Relaxed surfaces of Cu2MgSiS3Se (Pmn21)

Miller indices refer to the conventional cell with roughly a = 7.7 Å, b = 6.5 Å, c = 6.2 Å. A slab's termination, or an adsorbate's site, needn't be the most stable one. Unless it was free, the lattice is the bulk crystal's, which may come from another functional.

A (010) slab (8 Cu, 4 Mg, 12 S, 4 Se and 4 Si atoms), relaxed in r2SCAN:
32
Lattice="6.2236 0 0 0 7.6147 0 0 0 25.3526" pbc="T T F"
S 3.861 1.734 7.091
S 3.861 5.88 7.091
Cu 5.959 1.805 7.763
Cu 5.959 5.81 7.763
S 0.995 0 8.05
Si 3.175 0 8.121
Mg 3.396 3.807 8.345
Se 0.77 3.807 8.472
Se 3.819 0 10.331
Mg 0.198 0 10.391
Si 0.048 3.807 10.655
S 4.129 3.807 10.686
Cu 3.098 1.973 11.574
S 0.821 2.068 11.64
S 0.821 5.547 11.64
Cu 3.098 5.642 11.574
S 3.932 1.74 13.713
S 3.932 5.875 13.713
Cu 6.21 1.835 13.779
Cu 6.21 5.78 13.779
S 1.017 0 14.667
Si 3.16 0 14.697
Se 0.707 3.807 15.021
Mg 3.31 3.807 14.961
Se 3.882 0 16.881
Mg 0.284 0 17.008
Si 0.064 3.807 17.231
S 4.107 3.807 17.303
Cu 2.847 2.002 17.59
Cu 2.847 5.612 17.59
S 0.749 2.073 18.262
S 0.749 5.542 18.262

A (110) slab (12 Cu, 6 Mg, 18 S, 6 Se and 6 Si atoms), relaxed in r2SCAN:
48
Lattice="6.2236 0 0 0 10.0512 0 0 0 28.2756" pbc="T T F"
Se 0.645 2.402 7.019
S 3.963 9.811 7.635
Mg 2.939 1.91 7.934
Cu 6.092 0.397 8.02
S 0.753 5.71 8.367
Si 0.066 3.77 8.764
S 4.12 3.818 8.777
Cu 2.862 5.639 8.965
S 1.03 9.17 9.438
Si 3.191 9.203 9.517
Cu 0.029 7.162 9.948
S 3.972 7.272 9.986
S 0.797 3.009 10.671
Cu 3.075 3.018 10.66
Se 3.813 0.674 11.124
Mg 0.192 0.644 11.177
Se 0.723 6.533 12.219
Mg 3.304 6.503 12.236
S 3.931 4.119 12.518
Cu 6.21 4.2 12.472
Cu 3.097 10.005 13.347
S 0.823 9.937 13.452
Si 0.054 7.976 13.853
S 4.131 8.051 13.923
S 1.019 3.398 14.353
Si 3.165 3.473 14.423
S 3.935 1.512 14.824
Cu 6.209 1.445 14.928
Cu 3.098 7.25 15.803
S 0.819 7.33 15.757
Mg 0.192 4.946 16.04
Se 3.835 4.917 16.057
Mg 3.303 0.754 17.099
Se 0.701 0.724 17.152
S 3.908 8.44 17.604
Cu 6.186 8.431 17.616
S 0.86 4.177 18.29
Cu 3.141 4.287 18.328
Si 0.079 2.246 18.759
S 4.141 2.279 18.838
Cu 5.974 5.81 19.31
S 1.008 7.632 19.498
Si 3.178 7.679 19.512
S 3.865 5.739 19.908
Cu 2.98 1.001 20.255
Mg 6.051 9.54 20.342
S 0.851 1.638 20.641
Se 3.757 9.047 21.256

A (010) slab with C added as an adsorbate (1 C, 8 Cu, 4 Mg, 12 S, 4 Se and 4 Si atoms), relaxed in RPBE with the first 22 atoms held:
33
Lattice="6.3377 0 0 0 7.7525 0 0 0 25.5793" pbc="T T F"
S 3.926 1.759 5.842
S 3.926 5.993 5.842
Cu 6.062 1.834 6.511
Cu 6.062 5.919 6.511
S 1.027 0 6.812
Si 3.241 0 6.894
Mg 3.47 3.876 7.123
Se 0.782 3.876 7.25
Se 3.886 0 9.136
Mg 0.2 0 9.179
Si 0.054 3.876 9.467
S 4.217 3.876 9.498
Cu 3.153 2.014 10.414
Cu 3.153 5.739 10.414
S 0.826 2.108 10.467
S 0.826 5.645 10.467
S 3.995 1.769 12.612
S 3.995 5.984 12.612
Cu 6.322 1.863 12.665
Cu 6.322 5.89 12.665
S 1.049 0 13.582
Si 3.222 0 13.612
Se 0.735 3.87 13.937
Mg 3.379 3.874 13.904
Se 3.931 0.006 15.837
Mg 0.37 0.192 16.007
Si 0.1 3.901 16.188
S 4.21 3.843 16.278
Cu 2.897 5.668 16.567
Cu 2.857 1.996 16.763
C 0.726 2.227 16.895
S 0.742 5.704 17.198
S 1.4 2.293 18.47

A (010) slab with C added as an adsorbate (1 C, 8 Cu, 4 Mg, 12 S, 4 Se and 4 Si atoms), relaxed in RPBE with the first 22 atoms held:
33
Lattice="6.3377 0 0 0 7.7525 0 0 0 25.5793" pbc="T T F"
S 3.926 1.759 5.842
S 3.926 5.993 5.842
Cu 6.062 1.834 6.511
Cu 6.062 5.919 6.511
S 1.027 0 6.812
Si 3.241 0 6.894
Mg 3.47 3.876 7.123
Se 0.782 3.876 7.25
Se 3.886 0 9.136
Mg 0.2 0 9.179
Si 0.054 3.876 9.467
S 4.217 3.876 9.498
Cu 3.153 2.014 10.414
Cu 3.153 5.739 10.414
S 0.826 2.108 10.467
S 0.826 5.645 10.467
S 3.995 1.769 12.612
S 3.995 5.984 12.612
Cu 6.322 1.863 12.665
Cu 6.322 5.89 12.665
S 1.049 0 13.582
Si 3.222 0 13.612
Mg 3.182 3.859 13.645
Se 0.659 3.903 14.001
S 4.284 3.737 15.824
Se 3.892 0.021 15.899
Mg 0.288 0.126 15.979
Si 1.101 4.088 16.346
Cu 2.987 2.13 16.71
C 2.928 4.236 16.77
Cu 2.688 6.128 17.225
S 0.808 2.161 17.38
S 0.371 5.846 17.396

A (010) slab with C added as an adsorbate (1 C, 8 Cu, 4 Mg, 12 S, 4 Se and 4 Si atoms), relaxed in RPBE with the first 22 atoms held:
33
Lattice="6.3377 0 0 0 7.7525 0 0 0 25.5793" pbc="T T F"
S 3.926 1.759 5.842
S 3.926 5.993 5.842
Cu 6.062 1.834 6.511
Cu 6.062 5.919 6.511
S 1.027 0 6.812
Si 3.241 0 6.894
Mg 3.47 3.876 7.123
Se 0.782 3.876 7.25
Se 3.886 0 9.136
Mg 0.2 0 9.179
Si 0.054 3.876 9.467
S 4.217 3.876 9.498
Cu 3.153 2.014 10.414
Cu 3.153 5.739 10.414
S 0.826 2.108 10.467
S 0.826 5.645 10.467
S 3.995 1.769 12.612
S 3.995 5.984 12.612
Cu 6.322 1.863 12.665
Cu 6.322 5.89 12.665
S 1.049 0 13.582
Si 3.222 0 13.612
Mg 3.141 3.898 13.702
Se 0.648 3.949 14.105
S 4.292 2.856 15.631
Se 3.953 7.544 15.836
Mg 0.295 0.185 16.029
Si 0.239 4.135 16.485
Cu 2.666 1.687 16.592
C 4.692 4.232 16.563
Cu 3.258 5.387 16.925
S 1.107 5.873 17.396
S 0.768 2.252 17.502

A (010) slab (8 Cu, 4 Mg, 12 S, 4 Se and 4 Si atoms), relaxed in RPBE with the first 22 atoms held:
32
Lattice="6.3377 0 0 0 7.7525 0 0 0 25.5793" pbc="T T F"
S 3.926 1.759 5.842
S 3.926 5.993 5.842
Cu 6.062 1.834 6.511
Cu 6.062 5.919 6.511
S 1.027 0 6.812
Si 3.241 0 6.894
Mg 3.47 3.876 7.123
Se 0.782 3.876 7.25
Se 3.886 0 9.136
Mg 0.2 0 9.179
Si 0.054 3.876 9.467
S 4.217 3.876 9.498
Cu 3.153 2.014 10.414
Cu 3.153 5.739 10.414
S 0.826 2.108 10.467
S 0.826 5.645 10.467
S 3.995 1.769 12.612
S 3.995 5.984 12.612
Cu 6.322 1.863 12.665
Cu 6.322 5.89 12.665
S 1.049 0 13.582
Si 3.222 0 13.612
Se 0.718 3.876 13.942
Mg 3.37 3.877 13.901
Se 3.954 7.749 15.829
Mg 0.307 0.003 15.959
Si 0.076 3.877 16.185
S 4.2 3.875 16.268
Cu 2.9 2.04 16.57
Cu 2.898 5.707 16.573
S 0.764 2.119 17.237
S 0.76 5.636 17.236
